Relaxed structures from a DFT study of an adlayer of atomic Br on Sc/Si-terminated ScSi(010) (axes c < a < b)

They can include metastable forms and reference structures, such as a clean host or a free molecule. Learned potentials proposed many of the starting structures, and made any amorphous part.

A slab (Br6Sc32Si32), relaxed in rev-vdW-DF2 with the first 32 atoms held:
70
Lattice="10.8048 0 0 -0.896 10.7675 0 0 0 22.5" pbc="T T F"
Sc 0.619 0.673 6
Sc 6.022 0.673 6
Sc 3.096 3.365 6
Sc 8.499 3.365 6
Sc 0.171 6.057 6
Sc 5.574 6.057 6
Sc 2.648 8.749 6
Sc 8.051 8.749 6
Si 3.321 0.673 6.562
Si 8.723 0.673 6.562
Si 0.395 3.365 6.562
Si 5.798 3.365 6.562
Si 2.873 6.057 6.562
Si 8.275 6.057 6.562
Si -0.053 8.749 6.562
Si 5.35 8.749 6.562
Si 4.559 2.019 8.182
Si 9.961 2.019 8.182
Si 1.634 4.711 8.182
Si 7.036 4.711 8.182
Si 4.111 7.403 8.182
Si 9.514 7.403 8.182
Si 1.186 10.095 8.182
Si 6.588 10.095 8.182
Sc 1.858 2.019 8.744
Sc 7.26 2.019 8.744
Sc 4.335 4.711 8.744
Sc 9.738 4.711 8.744
Sc 1.41 7.403 8.744
Sc 6.812 7.403 8.744
Sc 3.887 10.095 8.744
Sc 9.289 10.095 8.744
Sc 4.559 2.019 10.933
Sc 7.037 4.71 10.947
Sc 9.514 7.403 10.933
Sc 1.186 10.094 10.947
Sc 9.961 2.019 10.99
Sc 1.634 4.711 10.957
Sc 4.111 7.403 10.99
Sc 6.588 10.095 10.957
Si 1.852 2.003 11.497
Si 7.266 2.034 11.498
Si 4.35 4.718 11.497
Si 9.723 4.704 11.498
Si 1.416 7.418 11.498
Si 6.806 7.387 11.497
Si 3.872 10.087 11.498
Si 9.305 10.102 11.497
Si 6.048 0.648 13.022
Si 3.07 3.389 13.022
Si 0.198 6.032 13.022
Si 8.024 8.773 13.021
Si 0.65 0.645 13.123
Si 8.468 3.393 13.124
Si 5.604 6.028 13.123
Si 2.618 8.777 13.124
Sc 3.405 0.765 13.784
Sc 5.713 3.273 13.784
Sc 8.359 6.149 13.784
Sc -0.138 8.658 13.784
Sc 8.727 0.675 13.951
Sc 0.393 3.361 13.952
Sc 2.876 6.06 13.951
Sc 5.348 8.745 13.952
Br 4.558 2.021 15.889
Br 1.633 4.712 15.932
Br 9.511 7.405 15.889
Br 6.589 10.094 15.932
Br 9.962 2.018 15.972
Br 4.111 7.402 15.972

A slab (Br6Sc32Si32), relaxed in rev-vdW-DF2 with the first 32 atoms held:
70
Lattice="10.8048 0 0 -0.896 10.7675 0 0 0 22.5" pbc="T T F"
Sc 0.619 0.673 6
Sc 6.022 0.673 6
Sc 3.096 3.365 6
Sc 8.499 3.365 6
Sc 0.171 6.057 6
Sc 5.574 6.057 6
Sc 2.648 8.749 6
Sc 8.051 8.749 6
Si 3.321 0.673 6.562
Si 8.723 0.673 6.562
Si 0.395 3.365 6.562
Si 5.798 3.365 6.562
Si 2.873 6.057 6.562
Si 8.275 6.057 6.562
Si -0.053 8.749 6.562
Si 5.35 8.749 6.562
Si 4.559 2.019 8.182
Si 9.961 2.019 8.182
Si 1.634 4.711 8.182
Si 7.036 4.711 8.182
Si 4.111 7.403 8.182
Si 9.514 7.403 8.182
Si 1.186 10.095 8.182
Si 6.588 10.095 8.182
Sc 1.858 2.019 8.744
Sc 7.26 2.019 8.744
Sc 4.335 4.711 8.744
Sc 9.738 4.711 8.744
Sc 1.41 7.403 8.744
Sc 6.812 7.403 8.744
Sc 3.887 10.095 8.744
Sc 9.289 10.095 8.744
Sc 9.496 7.384 10.931
Sc 1.203 10.113 10.931
Sc 4.576 2.037 10.953
Sc 9.976 2.009 10.975
Sc 1.62 4.721 10.975
Sc 7.02 4.693 10.953
Sc 4.1 7.416 10.975
Sc 6.6 10.082 10.975
Si 1.87 2.025 11.503
Si 7.274 2.007 11.46
Si 4.322 4.723 11.46
Si 9.725 4.705 11.503
Si 1.394 7.417 11.512
Si 6.808 7.39 11.503
Si 3.892 10.107 11.503
Si 9.305 10.08 11.512
Si 6.069 0.682 13.044
Si 8.494 3.317 13.044
Si 3.102 3.413 13.044
Si 5.527 6.048 13.044
Si 0.665 0.664 13.108
Si 0.126 6.066 13.108
Si 8.064 8.704 13.108
Si 2.636 8.793 13.108
Sc -0.053 8.749 13.634
Sc 3.414 0.774 13.786
Sc 8.182 5.956 13.786
Sc 5.798 3.365 13.938
Sc 8.757 0.642 13.956
Sc 0.396 3.365 13.952
Sc 2.839 6.088 13.956
Sc 5.35 8.749 13.952
Br 4.455 1.905 15.927
Br 7.141 4.824 15.927
Br 9.993 1.989 15.954
Br 1.603 4.74 15.955
Br 4.079 7.431 15.955
Br 6.62 10.066 15.955

A slab (Br7Sc32Si32), relaxed in rev-vdW-DF2 with the first 32 atoms held:
71
Lattice="10.8048 0 0 -0.896 10.7675 0 0 0 22.5" pbc="T T F"
Sc 0.619 0.673 6
Sc 6.022 0.673 6
Sc 3.096 3.365 6
Sc 8.499 3.365 6
Sc 0.171 6.057 6
Sc 5.574 6.057 6
Sc 2.648 8.749 6
Sc 8.051 8.749 6
Si 3.321 0.673 6.562
Si 8.723 0.673 6.562
Si 0.395 3.365 6.562
Si 5.798 3.365 6.562
Si 2.873 6.057 6.562
Si 8.275 6.057 6.562
Si -0.053 8.749 6.562
Si 5.35 8.749 6.562
Si 4.559 2.019 8.182
Si 9.961 2.019 8.182
Si 1.634 4.711 8.182
Si 7.036 4.711 8.182
Si 4.111 7.403 8.182
Si 9.514 7.403 8.182
Si 1.186 10.095 8.182
Si 6.588 10.095 8.182
Sc 1.858 2.019 8.744
Sc 7.26 2.019 8.744
Sc 4.335 4.711 8.744
Sc 9.738 4.711 8.744
Sc 1.41 7.403 8.744
Sc 6.812 7.403 8.744
Sc 3.887 10.095 8.744
Sc 9.289 10.095 8.744
Sc 9.513 7.403 10.947
Sc 4.559 2.019 10.971
Sc 9.962 2.019 10.965
Sc 1.623 4.721 10.981
Sc 7.02 4.693 10.952
Sc 4.111 7.403 10.965
Sc 1.203 10.113 10.952
Sc 6.599 10.085 10.981
Si 1.862 2.034 11.477
Si 7.256 2.003 11.477
Si 4.32 4.705 11.477
Si 9.728 4.72 11.509
Si 1.4 7.411 11.509
Si 6.822 7.394 11.509
Si 3.902 10.1 11.477
Si 9.299 10.086 11.509
Si 0.632 0.707 13.042
Si 8.486 3.331 13.042
Si 5.541 6.041 13.041
Si 2.682 8.764 13.041
Si 6.027 0.669 13.061
Si 3.092 3.369 13.062
Si 0.136 6.089 13.113
Si 8.086 8.716 13.113
Sc 8.195 5.97 13.797
Sc 0.027 8.835 13.798
Sc 3.323 0.675 13.959
Sc 8.735 0.658 13.963
Sc 0.384 3.38 13.963
Sc 5.796 3.363 13.96
Sc 2.857 6.067 13.963
Sc 5.365 8.738 13.963
Br 9.961 2.019 15.939
Br 7.18 4.867 15.931
Br 4.111 7.403 15.938
Br 1.042 9.938 15.931
Br 4.559 2.018 15.956
Br 1.605 4.738 15.957
Br 6.618 10.067 15.957

A slab (Br7Sc32Si32), relaxed in rev-vdW-DF2 with the first 32 atoms held:
71
Lattice="10.8048 0 0 -0.896 10.7675 0 0 0 22.5" pbc="T T F"
Sc 0.619 0.673 6
Sc 6.022 0.673 6
Sc 3.096 3.365 6
Sc 8.499 3.365 6
Sc 0.171 6.057 6
Sc 5.574 6.057 6
Sc 2.648 8.749 6
Sc 8.051 8.749 6
Si 3.321 0.673 6.562
Si 8.723 0.673 6.562
Si 0.395 3.365 6.562
Si 5.798 3.365 6.562
Si 2.873 6.057 6.562
Si 8.275 6.057 6.562
Si -0.053 8.749 6.562
Si 5.35 8.749 6.562
Si 4.559 2.019 8.182
Si 9.961 2.019 8.182
Si 1.634 4.711 8.182
Si 7.036 4.711 8.182
Si 4.111 7.403 8.182
Si 9.514 7.403 8.182
Si 1.186 10.095 8.182
Si 6.588 10.095 8.182
Sc 1.858 2.019 8.744
Sc 7.26 2.019 8.744
Sc 4.335 4.711 8.744
Sc 9.738 4.711 8.744
Sc 1.41 7.403 8.744
Sc 6.812 7.403 8.744
Sc 3.887 10.095 8.744
Sc 9.289 10.095 8.744
Sc 9.958 1.987 10.943
Sc 7.005 4.704 10.943
Sc 4.555 2.052 10.989
Sc 1.623 4.728 10.956
Sc 4.133 7.432 10.965
Sc 9.531 7.394 10.956
Sc 1.213 10.119 10.965
Sc 6.621 10.093 10.989
Si 9.719 4.691 11.427
Si 7.252 2.01 11.46
Si 1.861 2.054 11.522
Si 4.307 4.738 11.502
Si 6.848 7.409 11.523
Si 3.921 10.132 11.468
Si 9.319 10.069 11.502
Si 1.422 7.416 11.562
Si 0.633 0.659 13.046
Si 8.477 3.341 13
Si 0.103 5.983 13.034
Si 5.559 6.069 13.046
Si 6.039 0.693 13.069
Si 3.058 3.453 13.138
Si 8.141 8.718 13.138
Si 2.716 8.822 13.051
Sc 0.312 3.317 13.793
Sc 8.234 5.97 13.794
Sc 8.762 0.694 13.953
Sc 3.34 0.754 13.965
Sc 5.816 3.405 13.954
Sc 2.865 6.239 13.956
Sc 0.13 8.756 13.957
Sc 5.429 8.774 13.964
Br 10.092 2.224 15.923
Br 7.231 4.857 15.923
Br 0.889 6.834 15.858
Br 4.328 7.366 15.949
Br 1.132 10.306 15.95
Br 4.617 2.133 15.969
Br 6.695 10.165 15.968

A slab (Br8Sc32Si32), relaxed in rev-vdW-DF2 with the first 32 atoms held:
72
Lattice="10.8048 0 0 -0.896 10.7675 0 0 0 22.5" pbc="T T F"
Sc 0.619 0.673 6
Sc 6.022 0.673 6
Sc 3.096 3.365 6
Sc 8.499 3.365 6
Sc 0.171 6.057 6
Sc 5.574 6.057 6
Sc 2.648 8.749 6
Sc 8.051 8.749 6
Si 3.321 0.673 6.562
Si 8.723 0.673 6.562
Si 0.395 3.365 6.562
Si 5.798 3.365 6.562
Si 2.873 6.057 6.562
Si 8.275 6.057 6.562
Si -0.053 8.749 6.562
Si 5.35 8.749 6.562
Si 4.559 2.019 8.182
Si 9.961 2.019 8.182
Si 1.634 4.711 8.182
Si 7.036 4.711 8.182
Si 4.111 7.403 8.182
Si 9.514 7.403 8.182
Si 1.186 10.095 8.182
Si 6.588 10.095 8.182
Sc 1.858 2.019 8.744
Sc 7.26 2.019 8.744
Sc 4.335 4.711 8.744
Sc 9.738 4.711 8.744
Sc 1.41 7.403 8.744
Sc 6.812 7.403 8.744
Sc 3.887 10.095 8.744
Sc 9.289 10.095 8.744
Sc 4.559 2.019 10.97
Sc 9.961 2.019 10.97
Sc 1.634 4.711 10.97
Sc 7.037 4.711 10.97
Sc 4.112 7.403 10.97
Sc 9.514 7.402 10.971
Sc 1.186 10.094 10.97
Sc 6.589 10.095 10.97
Si 1.858 2.018 11.491
Si 7.26 2.019 11.491
Si 4.336 4.711 11.491
Si 9.738 4.71 11.491
Si 1.411 7.403 11.491
Si 6.813 7.403 11.491
Si 3.888 10.095 11.491
Si 9.29 10.094 11.491
Si 0.619 0.672 13.053
Si 6.022 0.673 13.053
Si 3.097 3.365 13.053
Si 8.499 3.365 13.053
Si 0.172 6.056 13.053
Si 5.575 6.057 13.053
Si 2.65 8.749 13.053
Si 8.052 8.748 13.053
Sc 3.321 0.673 13.97
Sc 8.723 0.673 13.97
Sc 0.396 3.364 13.97
Sc 5.798 3.365 13.97
Sc 2.874 6.057 13.97
Sc 8.276 6.056 13.971
Sc -0.052 8.748 13.971
Sc 5.351 8.749 13.97
Br 4.559 2.019 15.943
Br 9.962 2.018 15.943
Br 1.635 4.71 15.942
Br 7.037 4.71 15.943
Br 4.112 7.402 15.943
Br 9.515 7.402 15.943
Br 1.187 10.094 15.943
Br 6.59 10.094 15.943

A slab (Br8Sc32Si32), relaxed in rev-vdW-DF2 with the first 32 atoms held:
72
Lattice="10.8048 0 0 -0.896 10.7675 0 0 0 22.5" pbc="T T F"
Sc 0.619 0.673 6
Sc 6.022 0.673 6
Sc 3.096 3.365 6
Sc 8.499 3.365 6
Sc 0.171 6.057 6
Sc 5.574 6.057 6
Sc 2.648 8.749 6
Sc 8.051 8.749 6
Si 3.321 0.673 6.562
Si 8.723 0.673 6.562
Si 0.395 3.365 6.562
Si 5.798 3.365 6.562
Si 2.873 6.057 6.562
Si 8.275 6.057 6.562
Si -0.053 8.749 6.562
Si 5.35 8.749 6.562
Si 4.559 2.019 8.182
Si 9.961 2.019 8.182
Si 1.634 4.711 8.182
Si 7.036 4.711 8.182
Si 4.111 7.403 8.182
Si 9.514 7.403 8.182
Si 1.186 10.095 8.182
Si 6.588 10.095 8.182
Sc 1.858 2.019 8.744
Sc 7.26 2.019 8.744
Sc 4.335 4.711 8.744
Sc 9.738 4.711 8.744
Sc 1.41 7.403 8.744
Sc 6.812 7.403 8.744
Sc 3.887 10.095 8.744
Sc 9.289 10.095 8.744
Sc 4.553 2.013 10.94
Sc 1.628 4.704 10.94
Sc 9.508 7.396 10.94
Sc 6.582 10.088 10.94
Sc 9.926 1.98 10.967
Sc 7 4.672 10.966
Sc 4.075 7.364 10.966
Sc 1.15 10.055 10.967
Si 1.829 1.988 11.463
Si 7.244 2.001 11.539
Si 4.319 4.693 11.539
Si 9.709 4.68 11.463
Si 1.394 7.385 11.539
Si 6.784 7.372 11.463
Si 3.858 10.063 11.463
Si 9.273 10.077 11.539
Si 5.982 0.63 13.03
Si 3.057 3.322 13.03
Si 0.132 6.014 13.03
Si 8.011 8.706 13.03
Si 0.624 0.677 13.088
Si 8.503 3.37 13.089
Si 5.578 6.062 13.088
Si 2.654 8.753 13.088
Sc 3.307 0.658 13.759
Sc 0.382 3.35 13.759
Sc 8.261 6.042 13.759
Sc 5.337 8.735 13.758
Sc 8.587 0.527 14.138
Sc 5.663 3.218 14.136
Sc 2.738 5.911 14.135
Sc -0.19 8.603 14.138
Br 7.517 2.3 15.93
Br 4.592 4.991 15.928
Br 1.668 7.682 15.928
Br 9.547 10.375 15.93
Br 4.032 1.445 16.017
Br 1.107 4.138 16.017
Br 8.986 6.832 16.017
Br 6.061 9.523 16.017

A slab (Br9Sc32Si32), relaxed in rev-vdW-DF2 with the first 32 atoms held:
73
Lattice="10.8048 0 0 -0.896 10.7675 0 0 0 22.5" pbc="T T F"
Sc 0.619 0.673 6
Sc 6.022 0.673 6
Sc 3.096 3.365 6
Sc 8.499 3.365 6
Sc 0.171 6.057 6
Sc 5.574 6.057 6
Sc 2.648 8.749 6
Sc 8.051 8.749 6
Si 3.321 0.673 6.562
Si 8.723 0.673 6.562
Si 0.395 3.365 6.562
Si 5.798 3.365 6.562
Si 2.873 6.057 6.562
Si 8.275 6.057 6.562
Si -0.053 8.749 6.562
Si 5.35 8.749 6.562
Si 4.559 2.019 8.182
Si 9.961 2.019 8.182
Si 1.634 4.711 8.182
Si 7.036 4.711 8.182
Si 4.111 7.403 8.182
Si 9.514 7.403 8.182
Si 1.186 10.095 8.182
Si 6.588 10.095 8.182
Sc 1.858 2.019 8.744
Sc 7.26 2.019 8.744
Sc 4.335 4.711 8.744
Sc 9.738 4.711 8.744
Sc 1.41 7.403 8.744
Sc 6.812 7.403 8.744
Sc 3.887 10.095 8.744
Sc 9.289 10.095 8.744
Sc 4.558 2.017 10.95
Sc 9.96 2.028 10.995
Sc 1.625 4.711 10.995
Sc 7.045 4.711 10.995
Sc 4.112 7.406 10.95
Sc 9.514 7.394 10.995
Sc 1.188 10.096 10.95
Sc 6.585 10.094 10.95
Si 1.866 2.012 11.444
Si 6.804 7.41 11.443
Si 7.261 2.02 11.469
Si 4.335 4.711 11.517
Si 1.409 7.401 11.469
Si 3.887 10.095 11.466
Si 9.289 10.094 11.517
Si 9.738 4.71 11.624
Si 0.649 0.706 13.034
Si 6.019 0.67 13.014
Si 3.066 3.332 13.034
Si 5.605 6.09 13.034
Si 8.02 8.715 13.034
Si 2.652 8.752 13.014
Si 8.436 3.296 13.117
Si 0.234 6.125 13.117
Sc 3.348 0.648 13.949
Sc 5.322 8.774 13.95
Sc 8.715 0.607 13.962
Sc 5.732 3.352 13.962
Sc 2.938 6.07 13.962
Sc -0.045 8.815 13.962
Sc 0.377 3.382 14.162
Sc 8.294 6.039 14.163
Br 4.633 1.878 15.919
Br 9.738 4.71 15.936
Br 4.038 7.543 15.919
Br 1.333 10.033 15.919
Br 6.443 10.155 15.919
Br 10.186 1.473 15.951
Br 2.196 4.533 15.952
Br 6.475 4.887 15.953
Br 9.291 7.947 15.953

A slab (Br9Sc32Si32), relaxed in rev-vdW-DF2 with the first 32 atoms held:
73
Lattice="10.8048 0 0 -0.896 10.7675 0 0 0 22.5" pbc="T T F"
Sc 0.619 0.673 6
Sc 6.022 0.673 6
Sc 3.096 3.365 6
Sc 8.499 3.365 6
Sc 0.171 6.057 6
Sc 5.574 6.057 6
Sc 2.648 8.749 6
Sc 8.051 8.749 6
Si 3.321 0.673 6.562
Si 8.723 0.673 6.562
Si 0.395 3.365 6.562
Si 5.798 3.365 6.562
Si 2.873 6.057 6.562
Si 8.275 6.057 6.562
Si -0.053 8.749 6.562
Si 5.35 8.749 6.562
Si 4.559 2.019 8.182
Si 9.961 2.019 8.182
Si 1.634 4.711 8.182
Si 7.036 4.711 8.182
Si 4.111 7.403 8.182
Si 9.514 7.403 8.182
Si 1.186 10.095 8.182
Si 6.588 10.095 8.182
Sc 1.858 2.019 8.744
Sc 7.26 2.019 8.744
Sc 4.335 4.711 8.744
Sc 9.738 4.711 8.744
Sc 1.41 7.403 8.744
Sc 6.812 7.403 8.744
Sc 3.887 10.095 8.744
Sc 9.289 10.095 8.744
Sc 4.552 2.011 10.918
Sc 1.193 10.102 10.918
Sc 9.961 2.033 10.978
Sc 1.619 4.71 10.978
Sc 7.036 4.711 10.972
Sc 4.125 7.404 10.978
Sc 9.513 7.402 10.972
Sc 6.588 10.08 10.978
Si 1.859 2.018 11.46
Si 7.256 2.006 11.482
Si 4.322 4.706 11.482
Si 1.422 7.408 11.482
Si 3.886 10.095 11.46
Si 9.293 10.107 11.482
Si 9.734 4.713 11.567
Si 6.815 7.4 11.567
Si 6.013 0.645 13.043
Si 0.628 0.701 13.043
Si 3.069 3.354 13.043
Si 2.675 8.76 13.043
Si 8.456 3.311 13.08
Si 5.524 6.01 13.08
Si 0.221 6.103 13.08
Si 8.093 8.802 13.08
Sc 3.321 0.673 13.781
Sc 5.762 3.326 13.813
Sc -0.018 8.786 13.812
Sc 8.723 0.673 14.025
Sc 2.872 6.057 14.024
Sc 8.274 6.056 13.983
Sc 0.357 3.401 14.215
Sc 5.388 8.713 14.214
Br 9.537 4.895 15.879
Br 7.012 7.219 15.879
Br 10.22 1.607 16
Br 2.065 4.49 16
Br 3.679 7.626 16
Br 6.332 10.506 16
Br 3.332 0.686 16.204
Br 5.993 3.578 16.219
Br -0.244 8.543 16.22

A slab (Br9Sc32Si32), relaxed in rev-vdW-DF2 with the first 32 atoms held:
73
Lattice="10.8048 0 0 -0.896 10.7675 0 0 0 22.5" pbc="T T F"
Sc 0.619 0.673 6
Sc 6.022 0.673 6
Sc 3.096 3.365 6
Sc 8.499 3.365 6
Sc 0.171 6.057 6
Sc 5.574 6.057 6
Sc 2.648 8.749 6
Sc 8.051 8.749 6
Si 3.321 0.673 6.562
Si 8.723 0.673 6.562
Si 0.395 3.365 6.562
Si 5.798 3.365 6.562
Si 2.873 6.057 6.562
Si 8.275 6.057 6.562
Si -0.053 8.749 6.562
Si 5.35 8.749 6.562
Si 4.559 2.019 8.182
Si 9.961 2.019 8.182
Si 1.634 4.711 8.182
Si 7.036 4.711 8.182
Si 4.111 7.403 8.182
Si 9.514 7.403 8.182
Si 1.186 10.095 8.182
Si 6.588 10.095 8.182
Sc 1.858 2.019 8.744
Sc 7.26 2.019 8.744
Sc 4.335 4.711 8.744
Sc 9.738 4.711 8.744
Sc 1.41 7.403 8.744
Sc 6.812 7.403 8.744
Sc 3.887 10.095 8.744
Sc 9.289 10.095 8.744
Sc 1.628 4.704 10.928
Sc 4.575 1.998 10.968
Sc 9.989 2.049 10.95
Sc 7.039 4.737 10.98
Sc 4.114 7.406 10.997
Sc 9.492 7.417 10.968
Sc 1.211 10.1 10.98
Sc 6.607 10.115 10.987
Si 1.875 2.024 11.433
Si 9.742 4.729 11.433
Si 7.284 2.047 11.496
Si 4.337 4.696 11.461
Si 1.395 7.403 11.461
Si 9.316 10.12 11.496
Si 6.803 7.418 11.585
Si 3.903 10.086 11.585
Si 0.687 0.715 13.029
Si 3.103 3.318 13.015
Si 8.535 3.436 13.029
Si 0.124 6.06 13.015
Si 6.078 0.726 13.072
Si 5.498 6.003 13.089
Si 2.602 8.669 13.089
Si 8.099 8.809 13.072
Sc 2.807 5.986 13.778
Sc 0.464 3.44 13.917
Sc 8.854 0.816 13.954
Sc 5.78 3.346 13.969
Sc -0.07 8.73 13.969
Sc 3.353 0.579 14.165
Sc 8.179 6.082 14.165
Sc 5.507 8.92 14.15
Br 10.245 2.326 15.949
Br 1.902 5.002 15.931
Br 6.338 7.257 15.929
Br 3.781 9.61 15.929
Br 4.337 2.262 15.976
Br 7.268 4.151 15.96
Br 9.774 7.202 15.976
Br 0.609 10.279 15.96
Br 7.016 10.56 16.042

A slab (Br10Sc32Si32), relaxed in rev-vdW-DF2 with the first 32 atoms held:
74
Lattice="10.8048 0 0 -0.896 10.7675 0 0 0 22.5" pbc="T T F"
Sc 0.619 0.673 6
Sc 6.022 0.673 6
Sc 3.096 3.365 6
Sc 8.499 3.365 6
Sc 0.171 6.057 6
Sc 5.574 6.057 6
Sc 2.648 8.749 6
Sc 8.051 8.749 6
Si 3.321 0.673 6.562
Si 8.723 0.673 6.562
Si 0.395 3.365 6.562
Si 5.798 3.365 6.562
Si 2.873 6.057 6.562
Si 8.275 6.057 6.562
Si -0.053 8.749 6.562
Si 5.35 8.749 6.562
Si 4.559 2.019 8.182
Si 9.961 2.019 8.182
Si 1.634 4.711 8.182
Si 7.036 4.711 8.182
Si 4.111 7.403 8.182
Si 9.514 7.403 8.182
Si 1.186 10.095 8.182
Si 6.588 10.095 8.182
Sc 1.858 2.019 8.744
Sc 7.26 2.019 8.744
Sc 4.335 4.711 8.744
Sc 9.738 4.711 8.744
Sc 1.41 7.403 8.744
Sc 6.812 7.403 8.744
Sc 3.887 10.095 8.744
Sc 9.289 10.095 8.744
Sc 9.962 2.019 10.938
Sc 7.036 4.711 10.938
Sc 4.561 2.015 10.973
Sc 1.632 4.715 10.973
Sc 4.104 7.41 11.011
Sc 9.518 7.401 10.973
Sc 1.194 10.088 11.011
Sc 6.584 10.096 10.973
Si 1.857 2.026 11.478
Si 7.257 2.016 11.455
Si 4.335 4.704 11.479
Si 9.741 4.714 11.455
Si 6.819 7.403 11.478
Si 9.283 10.095 11.478
Si 1.405 7.397 11.55
Si 3.892 10.1 11.55
Si 0.622 0.671 13.015
Si 3.097 3.364 13.034
Si 8.499 3.365 12.982
Si 5.571 6.059 13.015
Si 8.051 8.749 13.033
Si 6.068 0.723 13.069
Si 0.125 6.006 13.069
Si 2.649 8.748 13.097
Sc 8.748 0.709 13.934
Sc 0.362 3.337 13.934
Sc 5.831 3.393 13.934
Sc 8.25 6.021 13.934
Sc 3.348 0.699 14.159
Sc 2.845 6.03 14.159
Sc -0.076 8.719 14.16
Sc 5.374 8.778 14.159
Br 9.752 2.212 15.877
Br 7.247 4.517 15.876
Br 1.494 7.493 15.896
Br 3.803 10.003 15.896
Br 4.529 2.458 15.963
Br 1.668 4.27 15.963
Br 4.744 6.82 15.952
Br 9.073 7.398 15.963
Br 7.029 10.098 15.963
Br 0.554 10.676 15.952

A slab (Br10Sc32Si32), relaxed in rev-vdW-DF2 with the first 32 atoms held:
74
Lattice="10.8048 0 0 -0.896 10.7675 0 0 0 22.5" pbc="T T F"
Sc 0.619 0.673 6
Sc 6.022 0.673 6
Sc 3.096 3.365 6
Sc 8.499 3.365 6
Sc 0.171 6.057 6
Sc 5.574 6.057 6
Sc 2.648 8.749 6
Sc 8.051 8.749 6
Si 3.321 0.673 6.562
Si 8.723 0.673 6.562
Si 0.395 3.365 6.562
Si 5.798 3.365 6.562
Si 2.873 6.057 6.562
Si 8.275 6.057 6.562
Si -0.053 8.749 6.562
Si 5.35 8.749 6.562
Si 4.559 2.019 8.182
Si 9.961 2.019 8.182
Si 1.634 4.711 8.182
Si 7.036 4.711 8.182
Si 4.111 7.403 8.182
Si 9.514 7.403 8.182
Si 1.186 10.095 8.182
Si 6.588 10.095 8.182
Sc 1.858 2.019 8.744
Sc 7.26 2.019 8.744
Sc 4.335 4.711 8.744
Sc 9.738 4.711 8.744
Sc 1.41 7.403 8.744
Sc 6.812 7.403 8.744
Sc 3.887 10.095 8.744
Sc 9.289 10.095 8.744
Sc 4.559 2.02 10.919
Sc 7.024 4.698 10.95
Sc 9.961 2.017 10.97
Sc 1.623 4.72 10.98
Sc 4.109 7.405 10.97
Sc 9.512 7.401 10.979
Sc 1.197 10.108 10.95
Sc 6.597 10.086 10.981
Si 1.858 2.034 11.462
Si 7.26 2.005 11.46
Si 4.321 4.711 11.46
Si 9.719 4.694 11.523
Si 1.422 7.421 11.524
Si 6.797 7.384 11.523
Si 3.901 10.098 11.462
Si 9.305 10.108 11.524
Si 6.047 0.653 13.039
Si 3.073 3.39 13.038
Si 0.177 6.048 13.033
Si 8.04 8.755 13.033
Si 0.654 0.753 13.062
Si 8.463 3.282 13.063
Si 5.493 6.016 13.063
Si 2.725 8.792 13.063
Sc 3.344 0.7 13.787
Sc 5.777 3.344 13.787
Sc 8.241 6.02 13.886
Sc -0.02 8.786 13.887
Sc 8.792 0.608 14.229
Sc 0.326 3.426 14.229
Sc 2.802 6.121 14.229
Sc 5.416 8.685 14.228
Br 9.573 5.076 15.825
Br 7.189 7.269 15.825
Br 1.02 7.523 15.824
Br 9.442 9.716 15.825
Br 2.125 4.255 16.037
Br 6.093 10.546 16.038
Br 9.965 2.014 16.142
Br 4.106 7.405 16.142
Br 3.115 0.452 16.196
Br 5.985 3.57 16.201

A slab (Br10Sc32Si32), relaxed in rev-vdW-DF2 with the first 32 atoms held:
74
Lattice="10.8048 0 0 -0.896 10.7675 0 0 0 22.5" pbc="T T F"
Sc 0.619 0.673 6
Sc 6.022 0.673 6
Sc 3.096 3.365 6
Sc 8.499 3.365 6
Sc 0.171 6.057 6
Sc 5.574 6.057 6
Sc 2.648 8.749 6
Sc 8.051 8.749 6
Si 3.321 0.673 6.562
Si 8.723 0.673 6.562
Si 0.395 3.365 6.562
Si 5.798 3.365 6.562
Si 2.873 6.057 6.562
Si 8.275 6.057 6.562
Si -0.053 8.749 6.562
Si 5.35 8.749 6.562
Si 4.559 2.019 8.182
Si 9.961 2.019 8.182
Si 1.634 4.711 8.182
Si 7.036 4.711 8.182
Si 4.111 7.403 8.182
Si 9.514 7.403 8.182
Si 1.186 10.095 8.182
Si 6.588 10.095 8.182
Sc 1.858 2.019 8.744
Sc 7.26 2.019 8.744
Sc 4.335 4.711 8.744
Sc 9.738 4.711 8.744
Sc 1.41 7.403 8.744
Sc 6.812 7.403 8.744
Sc 3.887 10.095 8.744
Sc 9.289 10.095 8.744
Sc 9.506 7.395 10.95
Sc 1.193 10.102 10.95
Sc 4.553 2.013 10.95
Sc 9.974 2.03 10.977
Sc 1.622 4.698 10.976
Sc 7.041 4.718 10.95
Sc 4.123 7.416 10.976
Sc 6.578 10.081 10.977
Si 1.863 2.014 11.524
Si 7.268 2.013 11.459
Si 4.327 4.717 11.46
Si 9.731 4.714 11.52
Si 1.417 7.397 11.461
Si 6.816 7.396 11.524
Si 3.884 10.101 11.52
Si 9.283 10.099 11.461
Si 6.075 0.694 13.048
Si 8.482 3.312 13.049
Si 0.222 6.076 13.048
Si 2.634 8.699 13.047
Si 8.069 8.798 13.05
Si 0.569 0.651 13.05
Si 3.114 3.416 13.05
Si 5.52 6.035 13.05
Sc 5.798 3.364 13.793
Sc -0.051 8.747 13.792
Sc 3.324 0.671 13.858
Sc 8.276 6.053 13.858
Sc 8.724 0.672 14.014
Sc 2.871 6.057 14.014
Sc 0.401 3.36 14.483
Sc 5.355 8.744 14.484
Br 2.145 1.738 15.832
Br 9.457 4.986 15.831
Br 7.097 7.119 15.833
Br 3.609 10.372 15.832
Br 9.775 1.828 16.11
Br 1.826 4.896 16.11
Br 3.922 7.214 16.11
Br 6.784 10.277 16.11
Br 5.8 3.363 16.228
Br -0.05 8.745 16.228
